Relaxed structures: Au3Zn with Ag on 10 of 24 Au sites and Bi on 2 of 8 Zn sites

The cell and atoms relaxed within their starting symmetry. The learned potential PET-MAD chose the sites of any additives.

The crystal (Ag10Au14Bi2Zn6), relaxed in r2SCAN:
32
Lattice="5.5819 -0.0017 -0.2171 0.0004 5.5815 0.2152 -3.4879 -2.0874 18.367" pbc="T T T"
Au 3.241 2.262 1.566
Au 0.526 5.137 1.781
Bi 0.472 2.325 2.604
Bi 3.352 5.017 2.559
Ag 3.45 2.192 4.7
Ag 0.619 4.991 4.923
Au 0.694 2.181 5.398
Au 3.427 4.962 5.37
Zn -0.677 0.707 7.12
Zn 2.121 3.496 7.165
Au 2.113 0.677 7.288
Au -0.681 3.476 7.491
Ag 0.422 -0.452 9.351
Ag 1.111 2.318 9.412
Au 3.208 4.409 9.427
Ag -1.652 1.63 9.512
Au 2.266 0.525 11.356
Au -0.52 3.311 11.576
Zn -0.512 0.514 11.715
Zn 2.276 3.302 11.676
Ag 0.976 -0.965 13.555
Au 0.947 1.828 13.641
Au -1.82 -0.955 13.658
Ag -1.85 1.836 13.774
Zn 2.427 0.36 15.504
Zn -0.36 3.149 15.696
Au -0.33 0.364 15.852
Au 2.427 3.119 15.855
Ag 0.757 -1.469 17.768
Au -2.043 -0.744 17.863
Ag 1.465 1.327 17.88
Ag -1.32 2.035 17.985
